Relaxed structures from a DFT study of antisite disorder in Pd2Al3 (P-3m1); long-range order parameter 0.75, where 1 is ordered and 0 random

They can include metastable forms, forms that only their symmetry keeps from distorting, and reference structures, such as a clean host or a free molecule. Many lattices were held, and may come from another functional. Learned potentials proposed many of the starting structures, and made any amorphous part.

A periodic cell (120 Al and 80 Pd atoms), relaxed in PBEsol with the lattice free:
200
Lattice="-6.3404 10.9798 5.1553 12.6834 7.3224 -0.0021 -2.1202 3.6767 -15.51" pbc="T T T"
Al 4.207 7.296 -15.35
Pd 2.042 6.161 -14.758
Pd 8.498 9.726 -14.668
Al 0.007 4.934 -13.74
Al -2.154 8.555 -13.699
Al 1.993 8.631 -13.732
Al 6.387 8.568 -13.67
Al 8.319 12.368 -13.615
Al 4.437 12.263 -13.533
Al 2.354 6.344 -12.298
Pd 6.449 13.429 -12.295
Al -2.091 6.091 -12.225
Al 4.196 9.604 -12.226
Al 8.465 9.788 -12.196
Al 2.214 13.451 -12.197
Al -4.094 9.941 -12.14
Al -0.163 9.863 -12.123
Al -2.14 13.215 -12.106
Pd -2.153 8.386 -11.187
Pd 1.958 8.628 -11.248
Pd 6.458 8.605 -11.173
Pd -4.367 12.352 -11.183
Pd 0.151 12.351 -11.177
Pd -2.107 15.859 -11.172
Pd 4.18 19.471 -11.207
Al 0.258 4.768 -11.097
Pd 8.63 12.117 -11.128
Pd 4.176 12.288 -11.086
Pd 6.298 16.004 -11.138
Pd -2.114 10.986 -10.662
Al 6.368 11.111 -10.667
Al 8.333 14.59 -10.661
Pd 4.198 7.201 -10.649
Al 2.14 11.021 -10.4
Al 4.245 14.689 -10.36
Al -6.342 11.025 -10.347
Al -8.448 14.635 -10.339
Al 2.114 18.199 -10.306
Al -0.025 7.445 -10.22
Al -4.166 14.7 -10.196
Al 0.04 14.759 -10.19
Al -2.126 3.683 -10.14
Pd 4.297 9.842 -9.77
Pd 1.932 5.98 -9.644
Pd -2.053 6.09 -9.585
Pd -2.058 13.441 -9.565
Pd -6.388 13.462 -9.593
Pd 2.153 13.489 -9.572
Pd -4.271 9.713 -9.546
Pd 8.496 9.736 -9.55
Pd 0.079 9.841 -9.508
Pd 6.353 13.42 -9.525
Pd 4.238 17.094 -9.534
Pd 0.021 17.156 -9.511
Al 2.364 8.52 -8.706
Al -2.151 8.681 -8.604
Al -4.014 12.091 -8.624
Al 0.018 12.28 -8.555
Al 2.086 15.903 -8.59
Al 4.225 19.491 -8.574
Al 6.08 8.546 -8.54
Al 4.283 12.028 -8.485
Al 8.392 12.211 -8.529
Al 6.417 15.841 -8.541
Al -0.127 4.95 -8.367
Pd -2.118 15.857 -8.145
Al 2.183 6.037 -7.16
Al -6.199 13.308 -7.202
Al -2.231 6.179 -7.129
Pd 4.052 9.681 -7.075
Al -0.137 9.934 -7.117
Al -2.077 13.444 -7.063
Al 2.186 13.499 -7.129
Al 4.215 16.879 -7.078
Al 0.074 2.327 -6.966
Al -4.228 9.84 -6.997
Al 8.439 9.805 -7.036
Al 6.347 13.449 -7.042
Al -0.16 17.144 -6.972
Al 6.528 6.21 -6.94
Pd -4.212 12.308 -6.084
Pd 4.241 12.406 -6.052
Pd -2.139 8.528 -6.015
Pd 10.612 8.459 -6.049
Al 2.188 8.561 -5.984
Pd 6.471 8.595 -6.018
Pd 6.361 15.912 -6.014
Pd 8.578 12.239 -5.949
Pd 0.13 12.284 -5.94
Pd 2.149 15.82 -5.938
Al 4.326 19.447 -5.944
Pd -0.022 4.94 -5.849
Pd 4.135 5.022 -5.838
Al -0.02 7.371 -5.687
Al -2.42 15.767 -5.7
Al -0.012 14.708 -5.464
Al 4.424 7.416 -5.426
Al 2.301 11.048 -5.366
Al 8.406 14.671 -5.37
Al 2.134 3.599 -5.268
Al -2.142 11.048 -5.171
Al 6.177 11.018 -5.2
Al 10.576 10.803 -5.14
Al 4.343 14.693 -5.059
Al 2.026 18.272 -5.077
Al 8.486 7.439 -5.026
Al -6.088 10.85 -4.944
Pd 0.162 9.71 -4.693
Al -2.054 6.136 -4.456
Al -6.269 13.388 -4.539
Pd 4.276 17.216 -4.504
Al 2.125 6.206 -4.449
Pd 4.14 9.627 -4.352
Pd 8.355 9.869 -4.417
Al 2.103 13.446 -4.416
Pd 6.44 13.449 -4.415
Pd -1.95 13.465 -4.382
Pd 0.053 2.527 -4.345
Pd 6.369 6.16 -4.333
Pd -4.07 9.593 -4.322
Pd 0.033 17.011 -4.3
Al -4.068 14.569 -3.817
Pd 10.588 8.219 -3.357
Al 6.305 8.613 -3.366
Al 4.358 4.838 -3.284
Al -1.832 8.779 -3.273
Al -0.033 11.9 -3.299
Pd -4.434 12.193 -3.338
Al 8.343 12.182 -3.332
Pd 4.041 12.33 -3.349
Al 6.486 15.787 -3.312
Al 2.152 15.945 -3.304
Al 4.147 19.523 -3.292
Al 0.044 4.747 -3.24
Al 1.944 8.764 -3.184
Al -1.682 15.684 -3.083
Al 8.822 9.706 -2.005
Al 4.323 17.058 -1.974
Al -0.098 2.222 -1.883
Pd 0.033 9.777 -1.877
Al 4.148 10.007 -1.94
Al 6.205 13.327 -1.857
Al -2.128 6.091 -1.817
Al 2.167 6.122 -1.805
Al 6.36 6.144 -1.798
Al -4.126 9.932 -1.82
Al -2.226 12.931 -1.834
Al 2.244 13.406 -1.784
Pd 8.475 12.214 -0.869
Pd 0.015 4.924 -0.81
Pd 4.245 4.929 -0.804
Pd -2.239 8.41 -0.833
Pd 2.274 8.479 -0.757
Pd 0.093 12.402 -0.85
Pd 6.271 15.913 -0.797
Al 6.353 8.776 -0.732
Pd 2.265 15.925 -0.739
Pd 10.607 8.541 -0.613
Pd -4.313 12.17 -0.64
Pd 4.255 12.152 -0.643
Al -0.018 7.411 -0.163
Al 2.046 10.936 -0.178
Al 2.104 3.667 -0.093
Al 4.365 14.475 -0.066
Al 8.343 14.544 -0.099
Al 0.032 14.724 -0.087
Al -2.081 3.69 -0.032
Pd -2.029 10.94 0.099
Al 4.238 7.298 0.182
Al 8.523 7.294 0.162
Al -6.347 11.038 0.27
Pd 8.296 9.782 0.483
Al 6.406 11.494 0.457
Pd 4.419 9.738 0.746
Al 4.22 16.94 0.746
Pd 0.039 2.453 0.784
Pd -2.123 6.102 0.842
Pd 2.05 6.104 0.818
Pd 6.376 6.148 0.768
Pd -4.314 9.634 0.794
Pd -2.074 13.556 0.777
Pd 0.166 9.655 0.922
Pd 2.138 13.401 0.888
Al -2.115 8.672 1.749
Al -0.179 12.107 1.749
Al 2.217 8.476 1.823
Al -4 12.107 1.805
Al 6.504 15.676 1.794
Al 8.721 11.992 1.911
Al 4.249 12.226 1.935
Al 1.881 15.786 1.856
Pd 4.174 14.806 2.546
Pd 2.1 11.004 2.592
Al -4.293 9.763 3.306
Al 6.343 13.259 3.251
Al -2.053 13.431 3.333
Al 2.032 13.434 3.431
Al 4.221 17.26 3.406
Pd -4.212 12.188 4.303
Pd 2.14 15.874 4.37

A periodic cell (120 Al and 80 Pd atoms), relaxed in PBEsol with the lattice free:
200
Lattice="4.2115 -7.3296 10.3393 -12.6487 -7.3097 0.0199 6.3629 -11.0036 -10.3647" pbc="T T T"
Pd -1.854 -15.771 -9.694
Pd 4.165 -12.271 -9.5
Al -4.064 -16.542 -8.673
Al 4.211 -9.864 -8.491
Al -1.925 -13.553 -8.444
Al 1.908 -13.283 -8.289
Al -6.476 -15.918 -7.052
Pd -0.041 -12.204 -7.081
Al -4.014 -19.803 -7.027
Pd -2.218 -16.019 -7.017
Al 4.254 -12.437 -6.935
Al 2.587 -15.965 -6.765
Al -4.201 -17.155 -6.05
Pd 0.229 -17.182 -6.008
Pd -6.324 -13.608 -6.044
Pd 6.493 -13.439 -6.045
Pd 4.2 -9.847 -5.974
Pd 0.022 -9.596 -5.966
Al -0.074 -14.686 -5.855
Pd 2.161 -13.523 -5.893
Pd -2.215 -13.445 -5.907
Al 2.007 -11.063 -5.443
Al -1.913 -18.266 -5.266
Al -1.85 -11.103 -5.255
Al 4.24 -7.378 -5.152
Pd 4.332 -14.846 -5.12
Al -4.187 -14.615 -5.102
Al 6.253 -11.089 -5.067
Al 2.303 -18.221 -4.935
Pd 0.157 -19.546 -4.352
Pd -4.157 -19.387 -4.448
Pd -6.21 -15.964 -4.43
Pd 6.628 -16.012 -4.368
Pd -8.367 -12.216 -4.387
Pd -4.146 -12.098 -4.365
Pd -2.176 -8.619 -4.426
Pd 2.128 -8.566 -4.39
Pd -2.096 -15.89 -4.307
Pd 1.846 -15.774 -4.281
Pd 0.083 -12.389 -4.296
Pd 4.166 -12.194 -4.342
Al 6.246 -13.552 -3.484
Al -6.261 -13.291 -3.427
Al 0.073 -9.869 -3.399
Al 4.18 -9.795 -3.386
Al -8.326 -9.734 -3.401
Al -2.028 -6.188 -3.357
Al 2.159 -6.147 -3.399
Al -2.036 -20.642 -3.339
Al -0.023 -17.151 -3.34
Pd 4.162 -17.192 -3.299
Al -4.149 -17.077 -3.301
Al 2.225 -13.498 -3.315
Al -2.115 -13.408 -3.339
Al -4.28 -9.802 -3.246
Al 3.92 -19.291 -1.957
Al 0.189 -4.56 -1.983
Al -4.273 -19.634 -1.931
Al 2.25 -16.126 -1.875
Al -6.418 -15.761 -1.931
Al -1.97 -15.808 -1.853
Al -8.441 -12.156 -1.882
Al -0.046 -12.204 -1.86
Al 4.315 -12.152 -1.877
Al -2.07 -8.699 -1.923
Al 2.104 -8.541 -1.883
Al -0.009 -19.535 -1.802
Al 6.055 -15.722 -1.846
Al -4.186 -12.215 -1.834
Al -6.225 -8.513 -1.849
Al -1.707 -23.022 -1.744
Pd -2.204 -20.645 -0.856
Pd 2.053 -20.599 -0.869
Pd 8.247 -17.222 -0.907
Pd -6.29 -13.407 -0.875
Pd 6.3 -13.425 -0.853
Pd 0.048 -9.795 -0.864
Pd 4.234 -9.773 -0.867
Pd -8.478 -9.665 -0.92
Pd 2.093 -6.113 -0.911
Pd 0.026 -17.09 -0.808
Pd -2.099 -13.449 -0.799
Pd -4.223 -9.767 -0.779
Al -4.208 -17.088 -0.711
Al 2.155 -13.511 -0.706
Pd -5.992 -6.088 -0.713
Al -1.991 -6.069 -0.717
Pd 4.271 -17.078 -0.579
Al -8.259 -7.126 -0.562
Pd 0.081 -2.391 -0.609
Al 8.44 -14.689 -0.128
Al -8.404 -14.617 -0.104
Pd -0.022 -22.02 -0.049
Al -2.089 -11.006 -0.026
Al -6.389 -10.921 0.037
Al 2.122 -10.912 0.04
Al 2.155 -18.302 0.134
Al -0.099 -14.724 0.149
Al 6.24 -11.06 0.087
Al -10.452 -10.979 0.071
Al -1.973 -18.384 0.187
Al -4.24 -14.53 0.172
Al 0.113 -7.37 0.237
Al 6.312 -18.262 0.325
Al 4.318 -14.719 0.354
Al -4.2 -7.401 0.367
Pd 4.333 -19.76 0.504
Pd -2.037 -8.558 0.615
Al -2.08 -3.698 0.601
Pd -4.218 -19.435 0.734
Pd -6.27 -15.917 0.698
Pd -8.4 -12.256 0.668
Pd 0.083 -12.269 0.736
Al -10.301 -8.389 0.735
Pd 0.055 -4.915 0.663
Pd -2.265 -23.319 0.775
Pd -2.214 -15.957 0.753
Pd 2.082 -15.779 0.772
Pd 6.435 -15.835 0.833
Pd 4.133 -12.255 0.764
Pd -4.229 -12.146 0.789
Pd -6.371 -8.508 0.778
Pd 2.201 -8.528 0.755
Pd 0.111 -19.494 0.907
Al -4.488 -4.784 0.875
Al -1.964 -20.923 1.72
Al 2.184 -6.034 1.746
Al 0.051 -17.102 1.83
Al -2.089 -13.417 1.805
Al 6.454 -13.422 1.82
Al -6.459 -13.318 1.83
Al -0.044 -9.837 1.779
Al 4.264 -9.767 1.794
Pd -2.377 -5.988 1.768
Al 4.195 -17.35 1.932
Al -4.263 -17.13 1.915
Al 2.083 -13.394 1.933
Pd -8.604 -9.796 1.852
Al -4.225 -9.796 1.854
Al 0.071 -2.35 1.853
Al -6.769 -6.24 1.96
Al -2.112 -8.453 3.11
Al -6.251 -15.743 3.229
Al -4.198 -12.255 3.249
Al 2.06 -8.66 3.182
Al -0.508 -4.709 3.219
Al -4.069 -19.533 3.329
Al -2.198 -15.915 3.322
Al 2.201 -15.79 3.298
Al 6.361 -15.844 3.322
Al 4.277 -12.295 3.285
Al 0.035 -12.186 3.33
Al -6.345 -8.613 3.3
Al -0.073 -19.648 3.353
Pd -8.87 -12.392 3.47
Pd -2.048 -13.483 4.275
Pd -6.303 -13.402 4.306
Pd 6.374 -13.408 4.325
Pd 0.057 -9.737 4.312
Al 1.655 -6.231 4.333
Pd -4.352 -17.046 4.352
Pd 2.107 -13.401 4.386
Pd -4.097 -9.625 4.39
Pd -1.772 -6.451 4.45
Al 0.055 -17.104 4.484
Pd -8.337 -9.707 4.542
Al 4.229 -9.741 4.465
Pd -2.021 -18.277 4.609
Al -6.251 -10.965 4.928
Al -2.061 -11.022 4.958
Al -4.214 -14.644 5.131
Al 4.245 -14.614 5.182
Al -8.456 -14.408 5.214
Al -10.398 -10.999 5.169
Al 0.003 -14.567 5.32
Al -6.262 -18.325 5.462
Al 2.018 -11.016 5.565
Pd -4.159 -12.188 5.708
Pd -6.392 -15.816 5.798
Al -1.692 -8.512 5.834
Al 1.861 -8.413 5.834
Pd 4.227 -12.214 5.871
Pd -2.063 -15.838 5.958
Pd -0.075 -12.236 5.959
Pd -8.207 -12.079 6.146
Pd 3.901 -9.605 6.927
Al -6.129 -13.398 7.031
Al -2.254 -13.376 7.039
Al -4.3 -10.012 7.028
Al 2.413 -5.83 7.079
Pd 0.106 -9.669 7.223
Al 0.065 -7.15 7.583
Al -6.523 -16.003 8.278
Pd -4.214 -12.309 8.372
Al 0.094 -12.155 8.392
Al 2.247 -8.673 8.527
Al -2.311 -10.997 9.456
Pd -6.392 -13.696 9.605
Al 0.054 -9.768 9.704
Al 4.054 -7.306 10.19

A periodic cell (120 Al and 80 Pd atoms), relaxed in PBEsol with the lattice free:
200
Lattice="4.2083 -7.3352 10.3148 10.5952 -3.7237 -10.3852 10.5013 10.994 5.1591" pbc="T T T"
Al 12.618 -2.4 -8.557
Pd 10.777 -1.293 -7.108
Al 12.49 -4.832 -7.008
Pd 12.929 -2.482 -6.05
Pd 8.244 -2.344 -5.989
Pd 14.843 1.107 -5.991
Pd 10.565 -3.641 -5.497
Al 12.578 -0.025 -5.43
Al 16.902 -0.071 -5.115
Al 18.907 3.496 -5.139
Al 12.584 -7.177 -4.983
Al 18.735 6.164 -4.463
Pd 12.875 -4.803 -4.439
Pd 14.835 -1.278 -4.433
Pd 6.259 -1.223 -4.351
Pd 10.418 -1.154 -4.358
Pd 16.837 2.344 -4.38
Pd 12.625 2.44 -4.365
Al 14.823 -6.14 -3.471
Al 10.618 -5.165 -3.522
Al 16.846 -2.554 -3.433
Al 8.497 -2.466 -3.39
Al 14.602 1.115 -3.407
Al 10.541 1.188 -3.356
Al 16.56 4.681 -3.394
Pd 12.61 -2.34 -3.29
Al 18.962 1.112 -3.35
Al 21.07 4.837 -3.274
Al 12.954 -4.534 -1.971
Al 8.259 -4.808 -1.905
Al 18.872 -1.369 -1.86
Al 6.352 -1.279 -1.93
Al 10.696 -1.312 -1.864
Al 14.638 -1.328 -1.909
Al 16.679 2.19 -1.918
Al 12.602 2.428 -1.865
Al 8.447 2.42 -1.81
Pd 15.08 5.844 -1.789
Al 19.22 6.297 -1.803
Pd 14.751 -6.087 -0.957
Al 10.578 -5.887 -0.933
Pd 16.768 -2.637 -0.934
Pd 14.576 1.205 -0.855
Pd 8.402 -2.442 -0.756
Pd 6.306 1.126 -0.777
Pd 10.605 1.216 -0.827
Al 17.226 4.673 -0.826
Pd 20.884 4.655 -0.801
Pd 12.573 4.83 -0.78
Pd 4.288 -2.41 -0.701
Pd 16.996 0.025 -0.699
Pd 12.625 -2.436 -0.637
Al 19.002 1.31 -0.543
Al 12.691 -7.42 -0.333
Al 8.501 0.032 -0.291
Al 4.066 0.054 -0.119
Al 14.729 3.686 -0.137
Al 16.716 7.293 -0.085
Al 6.36 -3.792 -0.019
Al 6.297 3.629 0.023
Al 10.522 3.619 0.012
Al 12.591 7.288 0.061
Al 12.703 -0.115 0.34
Al 14.64 -3.7 0.365
Pd 14.802 -8.532 0.506
Pd 16.836 -5.001 0.538
Pd 21.279 2.232 0.54
Pd 12.535 -5.146 0.608
Al 10.681 -3.49 0.617
Al 20.97 -0.212 0.624
Pd 16.93 2.557 0.646
Pd 8.605 -4.908 0.678
Pd 18.849 -1.448 0.733
Al 6.291 -1.206 0.674
Pd 14.974 -1.194 0.704
Pd 18.75 6.05 0.739
Pd 1.982 -1.236 0.755
Pd 10.423 -1.078 0.831
Pd 4.174 2.431 0.783
Pd 8.404 2.41 0.802
Pd 12.64 2.402 0.831
Pd 10.506 5.995 0.794
Pd 14.677 6.09 0.896
Al 19.217 3.613 1.09
Al 14.946 1.222 1.732
Al 18.805 -6.095 1.801
Al 16.85 -2.719 1.841
Al 20.877 -2.666 1.83
Al 10.509 1.267 1.833
Al 12.615 4.83 1.832
Al 8.404 4.858 1.828
Al 13.121 -9.784 1.918
Al 15.089 -6.331 1.895
Al 10.476 -6.181 1.939
Al 4.161 -2.401 1.895
Al 8.373 -2.322 1.926
Al 23.298 1.112 1.913
Al 6.288 1.211 1.872
Al 16.676 4.843 1.875
Al 14.699 8.518 1.86
Pd 12.751 -2.576 1.982
Pd 19.188 1.154 1.993
Pd 12.604 -7.332 2.458
Pd 6.329 -1.233 3.089
Al 21.033 2.561 3.144
Al 8.534 -4.875 3.209
Pd 16.84 -4.904 3.225
Al 12.653 -4.778 3.213
Al 14.645 -1.226 3.164
Al 18.591 -1.055 3.156
Al 10.785 -1.475 3.28
Al 17.064 2.34 3.26
Al 12.782 2.442 3.302
Al 4.26 2.505 3.296
Al 8.358 2.506 3.31
Al 6.3 5.996 3.347
Al 10.524 6.086 3.263
Al 12.624 9.711 3.257
Al 10.397 -8.592 3.366
Al 14.692 6.112 3.375
Al 20.92 -0.116 4.057
Pd 21.204 -2.57 4.322
Pd 4.007 -2.507 4.308
Pd 14.8 1.165 4.334
Pd 14.544 -6.192 4.371
Pd 6.559 -5.929 4.402
Pd 8.596 -2.615 4.45
Pd 16.758 -2.298 4.445
Pd 6.369 1.333 4.37
Pd 16.85 4.81 4.367
Pd 8.416 4.858 4.371
Pd 12.63 4.867 4.365
Pd 23.06 1.061 4.453
Al 10.523 1.201 4.457
Al 10.527 8.529 4.499
Al 14.869 -3.846 4.56
Al 6.233 -3.448 4.586
Al 18.869 -3.747 4.722
Pd 12.808 -2.427 4.664
Pd 19.046 1.354 4.678
Al 4.363 -0.057 4.83
Al 8.283 -0.138 4.947
Al 10.649 -3.846 5.008
Al 8.488 -7.354 5.097
Al 12.485 -7.295 5.177
Al 12.742 -0.013 5.224
Al 16.932 0.062 5.17
Al 14.74 3.618 5.166
Al 18.939 3.678 5.295
Al 10.518 3.778 5.269
Al 12.743 7.279 5.285
Pd 19.079 -1.286 5.672
Pd 4.072 -4.838 5.918
Al 8.276 -4.8 5.927
Al 14.859 -1.479 5.939
Pd 6.312 -1.286 5.932
Pd 10.53 -1.084 5.893
Al 21.13 2.056 5.949
Pd 12.553 2.398 5.935
Pd 10.512 6.244 5.899
Pd 12.631 -4.912 6.001
Pd 8.505 2.399 5.956
Pd 16.805 2.43 6.03
Pd 14.768 6.051 5.994
Al 5.895 -6.336 6.868
Al 10.532 -6.126 6.911
Al 8.459 -2.251 7.012
Al 14.768 1.188 6.991
Al 12.612 4.851 6.969
Al 16.865 4.866 7.012
Al 12.446 -2.529 7.085
Al 17.343 -2.525 7.071
Al 10.473 1.228 7.13
Al 18.895 0.781 7.156
Al 4.224 -4.755 8.403
Al 6.27 -1.227 8.413
Al 10.454 6.116 8.406
Al 8.45 -4.882 8.51
Al 14.733 -1.279 8.529
Al 10.551 -1.158 8.531
Al 12.692 2.263 8.487
Al 16.757 2.481 8.541
Al 14.767 6.018 8.491
Pd 6.283 -6.098 9.359
Pd 8.451 -2.464 9.49
Pd 12.602 -2.467 9.533
Pd 14.712 1.058 9.492
Pd 10.497 1.246 9.588
Pd 18.871 1.216 9.551
Al 12.547 4.799 9.63
Pd 14.72 3.724 9.788
Al 4.22 -7.223 10.224
Al 6.328 -3.666 10.173
Al 8.37 -0.048 10.223
Al 12.637 0.026 10.581
Pd 12.59 2.531 11.044
Pd 10.489 -1.266 11.145
Pd 16.868 2.404 11.083
Pd 14.714 1.149 12.417
Al 12.668 2.248 13.481
